Relaxed structures from a DFT study of W at the Σ3 (112)[1-10] symmetric tilt grain boundary in fcc Rh

They can include metastable forms and reference structures, such as a clean host or a free molecule. Learned potentials proposed many of the starting structures, and made any amorphous part.

A slab (Rh127W), relaxed in r2SCAN with the first 24 atoms held:
128
Lattice="5.3749 6.5829 0 -5.3749 6.5829 0 0 0 36.99" pbc="T T F"
Rh -4.706 7.118 16.522
Rh -2.018 7.118 16.522
Rh 0.669 7.118 16.522
Rh 3.356 7.118 16.522
Rh -0.675 2.756 17.149
Rh 2.013 2.756 17.149
Rh -0.675 9.339 17.149
Rh 2.013 9.339 17.149
Rh -2.019 4.884 17.958
Rh 0.669 4.884 17.958
Rh 3.357 4.884 17.958
Rh 0.669 11.467 17.958
Rh 0.669 1.593 19.028
Rh -2.018 8.175 19.028
Rh 0.669 8.175 19.028
Rh 3.356 8.175 19.028
Rh -3.362 6.047 19.837
Rh -0.675 6.047 19.837
Rh 2.013 6.048 19.837
Rh 4.7 6.047 19.837
Rh -2.019 3.826 20.464
Rh 0.669 3.826 20.464
Rh -2.018 10.409 20.464
Rh 0.669 10.409 20.464
Rh -3.363 5.004 6.499
Rh -0.676 5.004 6.499
Rh 2.012 5.004 6.499
Rh -0.675 11.587 6.499
Rh -4.708 7.145 7.218
Rh -2.021 7.145 7.218
Rh 0.667 7.145 7.218
Rh 3.354 7.145 7.218
Rh -0.676 2.736 7.862
Rh 2.011 2.736 7.862
Rh -0.676 9.319 7.863
Rh 2.011 9.319 7.862
Rh -2.019 4.941 8.715
Rh 0.668 4.941 8.715
Rh 3.355 4.941 8.715
Rh 0.668 11.523 8.715
Rh -3.364 7.163 9.51
Rh -0.676 7.163 9.51
Rh 2.011 7.163 9.51
Rh 4.699 7.163 9.511
Rh -2.019 2.762 10.221
Rh 0.669 2.762 10.221
Rh -2.019 9.344 10.221
Rh 0.669 9.344 10.221
Rh -3.362 4.943 11.013
Rh -0.675 4.943 11.013
Rh 2.013 4.943 11.013
Rh -0.675 11.525 11.013
Rh -4.706 7.135 11.809
Rh -2.019 7.135 11.809
Rh 0.669 7.135 11.809
Rh 3.356 7.135 11.809
Rh -0.675 2.758 12.544
Rh 2.013 2.758 12.544
Rh -0.675 9.34 12.544
Rh 2.013 9.34 12.543
Rh -2.019 4.953 13.348
Rh 0.668 4.953 13.349
Rh 3.356 4.953 13.349
Rh 0.668 11.536 13.349
Rh -3.362 7.14 14.149
Rh -0.675 7.14 14.149
Rh 2.012 7.14 14.149
Rh 4.7 7.14 14.149
Rh -2.019 2.742 14.849
Rh 0.669 2.742 14.849
Rh -2.018 9.325 14.849
Rh 0.669 9.325 14.849
Rh -3.362 4.951 15.679
Rh -0.675 4.951 15.679
Rh 2.012 4.951 15.679
Rh -0.675 11.534 15.679
Rh -0.675 1.658 21.308
Rh -3.364 8.242 21.307
Rh -0.675 8.244 21.306
Rh 2.014 8.242 21.307
Rh -4.708 6.031 22.136
Rh -2.017 6.032 22.13
Rh 0.667 6.032 22.13
Rh 3.358 6.032 22.136
Rh -0.675 3.845 22.843
Rh 2.014 3.846 22.84
Rh -0.675 10.432 22.844
Rh 2.011 10.429 22.84
Rh 0.669 1.659 23.642
Rh -2.018 8.245 23.638
Rh 0.668 8.245 23.638
Rh 3.356 8.241 23.642
Rh -3.349 6.047 24.418
Rh -0.675 6.045 24.439
Rh 1.999 6.047 24.418
Rh 4.7 6.05 24.448
Rh -2.022 3.843 25.188
Rh 0.672 3.843 25.188
Rh -2.019 10.429 25.183
Rh 0.669 10.428 25.183
Rh -0.675 1.655 25.979
Rh -3.358 8.229 25.976
Rh -0.674 8.21 25.969
Rh 2.009 8.228 25.976
Rh -2.025 6.048 26.764
Rh 0.674 6.048 26.764
Rh -4.725 6.051 26.791
Rh 3.374 6.051 26.792
Rh -0.676 3.878 27.492
Rh 2.023 3.876 27.487
Rh -0.676 10.448 27.487
Rh 1.999 10.459 27.487
Rh 0.671 1.649 28.28
Rh -2.016 8.225 28.274
Rh 0.666 8.225 28.274
Rh 3.352 8.232 28.279
Rh -3.395 6.024 29.126
Rh -0.676 6.016 29.144
Rh 2.042 6.023 29.125
W 4.7 6.044 29.104
Rh -2.03 3.844 29.773
Rh 0.677 3.845 29.773
Rh -2.006 10.458 29.791
Rh 0.651 10.457 29.791
Rh -0.676 1.497 30.521
Rh -3.366 8.264 30.503
Rh -0.676 8.295 30.491
Rh 2.014 8.265 30.503
